Relaxed structures from a DFT study of the reaction GaCH3(g) → GaCH3* (adsorption of a growth species) on clean GaAs(001)-β2(2×4)

They can include metastable forms and reference structures, such as a clean host or a free molecule. Learned potentials proposed many of the starting structures, and made any amorphous part.

A slab (As56CGa45H27), relaxed in r2SCAN+rVV10 with the first 56 atoms held:
129
Lattice="15.9741 0 0 0 15.9741 0 0 0 25" pbc="T T F"
H 0.833 0 6
H 3.16 0 6
H 7.154 0 6
H 8.82 0 6
H 11.147 0 6
H 15.141 0 6
H 3.16 3.994 6
H 4.827 3.994 6
H 7.154 3.994 6
H 11.147 3.994 6
H 12.814 3.994 6
H 15.141 3.994 6
H 0.833 7.987 6
H 3.16 7.987 6
H 7.154 7.987 6
H 8.82 7.987 6
H 11.147 7.987 6
H 15.141 7.987 6
H 3.16 11.981 6
H 4.827 11.981 6
H 7.154 11.981 6
H 11.147 11.981 6
H 12.814 11.981 6
H 15.141 11.981 6
As 1.997 0 6.994
As 5.99 0 6.994
As 9.984 0 6.994
As 13.977 0 6.994
As 1.997 3.994 6.994
As 5.99 3.994 6.994
As 9.984 3.994 6.994
As 13.977 3.994 6.994
As 1.997 7.987 6.994
As 5.99 7.987 6.994
As 9.984 7.987 6.994
As 13.977 7.987 6.994
As 1.997 11.981 6.994
As 5.99 11.981 6.994
As 9.984 11.981 6.994
As 13.977 11.981 6.994
Ga 1.997 1.997 8.406
Ga 5.99 1.997 8.406
Ga 9.984 1.997 8.406
Ga 13.977 1.997 8.406
Ga 1.997 5.99 8.406
Ga 5.99 5.99 8.406
Ga 9.984 5.99 8.406
Ga 13.977 5.99 8.406
Ga 1.997 9.984 8.406
Ga 5.99 9.984 8.406
Ga 9.984 9.984 8.406
Ga 13.977 9.984 8.406
Ga 1.997 13.977 8.406
Ga 5.99 13.977 8.406
Ga 9.984 13.977 8.406
Ga 13.977 13.977 8.406
As 4.015 2.005 9.809
As 11.984 1.956 9.795
As 0.038 2.055 9.79
As 8.003 2.073 9.804
As 0.01 5.943 9.84
As 8.004 5.91 9.805
As 4.015 5.98 9.811
As 12.009 6.004 9.844
As 4.015 9.997 9.808
As 11.988 9.977 9.802
As 0.033 10.057 9.803
As 8.004 10.066 9.805
As 8.003 13.894 9.805
As 4.016 13.965 9.809
As 15.968 13.937 9.88
As 12.031 13.994 9.885
Ga 8.047 7.989 11.07
Ga 15.832 8.019 11.136
Ga 8.054 15.97 11.075
Ga 15.757 0.062 11.199
Ga 12.138 3.949 11.23
Ga 4.083 7.99 11.154
Ga 12.276 8.017 11.207
Ga 4.076 15.971 11.157
Ga 12.356 0.043 11.272
Ga 0.008 3.97 11.305
Ga 4.107 3.991 11.284
Ga 8.04 3.989 11.342
Ga 12.247 11.938 11.316
Ga 4.097 11.981 11.291
Ga 8.052 11.98 11.353
Ga 15.871 11.95 11.383
As 1.95 -0.001 12.448
As 10.127 7.992 12.434
As 10.146 15.967 12.424
As 1.962 7.998 12.456
As 6.086 7.987 12.472
As 6.086 15.971 12.469
As 14.048 3.617 12.752
As 2.1 3.988 12.767
As 6.062 3.991 12.846
As 10.067 3.982 12.771
As 14.09 8.301 12.805
As 2.083 11.983 12.758
As 6.062 11.981 12.845
As 10.084 11.978 12.776
As 14.08 0.576 12.872
As 14.032 11.489 12.885
Ga 13.582 5.964 13.597
Ga 2.678 1.836 13.816
Ga 9.464 1.833 13.814
Ga 2.681 6.139 13.804
Ga 9.47 6.128 13.819
Ga 2.68 9.854 13.818
Ga 9.461 9.85 13.824
Ga 2.672 14.123 13.811
Ga 9.467 14.118 13.815
Ga 6.077 1.791 14.106
Ga 6.077 6.19 14.105
Ga 6.078 9.783 14.107
Ga 6.076 14.178 14.108
C 12.473 5.988 15.239
H 11.779 6.835 15.242
H 11.93 5.053 15.386
As 4.131 1.253 15.612
As 8.023 1.255 15.622
As 4.125 6.73 15.603
As 8.02 6.72 15.62
As 4.129 9.238 15.608
As 8.023 9.231 15.624
As 4.125 14.719 15.606
As 8.024 14.718 15.619
H 13.139 6.128 16.096

A slab (As56CGa45H27), relaxed in r2SCAN+rVV10 with the first 56 atoms held:
129
Lattice="15.9741 0 0 0 15.9741 0 0 0 25" pbc="T T F"
H 0.833 0 6
H 3.16 0 6
H 7.154 0 6
H 8.82 0 6
H 11.147 0 6
H 15.141 0 6
H 3.16 3.994 6
H 4.827 3.994 6
H 7.154 3.994 6
H 11.147 3.994 6
H 12.814 3.994 6
H 15.141 3.994 6
H 0.833 7.987 6
H 3.16 7.987 6
H 7.154 7.987 6
H 8.82 7.987 6
H 11.147 7.987 6
H 15.141 7.987 6
H 3.16 11.981 6
H 4.827 11.981 6
H 7.154 11.981 6
H 11.147 11.981 6
H 12.814 11.981 6
H 15.141 11.981 6
As 1.997 0 6.994
As 5.99 0 6.994
As 9.984 0 6.994
As 13.977 0 6.994
As 1.997 3.994 6.994
As 5.99 3.994 6.994
As 9.984 3.994 6.994
As 13.977 3.994 6.994
As 1.997 7.987 6.994
As 5.99 7.987 6.994
As 9.984 7.987 6.994
As 13.977 7.987 6.994
As 1.997 11.981 6.994
As 5.99 11.981 6.994
As 9.984 11.981 6.994
As 13.977 11.981 6.994
Ga 1.997 1.997 8.406
Ga 5.99 1.997 8.406
Ga 9.984 1.997 8.406
Ga 13.977 1.997 8.406
Ga 1.997 5.99 8.406
Ga 5.99 5.99 8.406
Ga 9.984 5.99 8.406
Ga 13.977 5.99 8.406
Ga 1.997 9.984 8.406
Ga 5.99 9.984 8.406
Ga 9.984 9.984 8.406
Ga 13.977 9.984 8.406
Ga 1.997 13.977 8.406
Ga 5.99 13.977 8.406
Ga 9.984 13.977 8.406
Ga 13.977 13.977 8.406
As 4.015 2.007 9.81
As 8.003 2.076 9.805
As 0.017 5.927 9.824
As 8.003 5.909 9.803
As 4.015 5.979 9.809
As 12.005 6.017 9.839
As 4.016 9.994 9.81
As 8.004 10.065 9.806
As 0.048 13.904 9.76
As 8.004 13.897 9.805
As 4.015 13.967 9.809
As 11.97 14.006 9.763
As 12.02 1.944 9.862
As 0.006 2.012 9.862
As 12.021 10.017 9.864
As 0.004 10.059 9.858
Ga 8.055 -0.001 11.076
Ga 8.048 7.987 11.07
Ga 4.075 -0.001 11.157
Ga 4.084 7.987 11.155
Ga 12.304 8.017 11.237
Ga 15.808 7.976 11.16
Ga 12.331 15.888 11.237
Ga 15.782 15.873 11.157
Ga 4.102 3.993 11.286
Ga 8.037 3.993 11.343
Ga 12.166 3.981 11.272
Ga 15.933 3.99 11.341
Ga 4.099 11.982 11.287
Ga 12.205 12.087 11.274
Ga 15.919 12.058 11.344
Ga 8.051 11.982 11.35
As 1.962 7.982 12.45
As 10.129 7.987 12.428
As 1.948 15.964 12.449
As 10.146 15.966 12.429
As 6.085 0.001 12.468
As 6.088 7.987 12.472
As 14.036 3.772 12.843
As 2.092 3.993 12.762
As 6.058 3.996 12.846
As 10.061 3.992 12.77
As 2.088 11.986 12.761
As 6.062 11.983 12.845
As 10.083 11.988 12.778
As 14.039 12.697 12.812
As 14.081 15.243 12.817
As 14.105 8.233 12.853
Ga 13.578 6.009 13.606
Ga 2.67 1.843 13.807
Ga 9.469 1.843 13.812
Ga 2.685 6.134 13.811
Ga 9.469 6.134 13.826
Ga 2.671 9.84 13.808
Ga 9.467 9.846 13.815
Ga 2.679 14.124 13.82
Ga 9.46 14.123 13.824
Ga 6.075 1.796 14.103
Ga 6.077 6.194 14.11
Ga 6.077 9.785 14.104
Ga 6.076 14.182 14.107
C 12.425 6.061 15.211
H 11.778 6.943 15.221
H 11.837 5.151 15.339
As 4.125 1.257 15.603
As 8.023 1.261 15.617
As 4.126 6.737 15.608
As 8.019 6.733 15.625
As 4.125 9.245 15.602
As 8.024 9.244 15.619
As 4.13 14.724 15.611
As 8.018 14.725 15.625
H 13.083 6.149 16.083
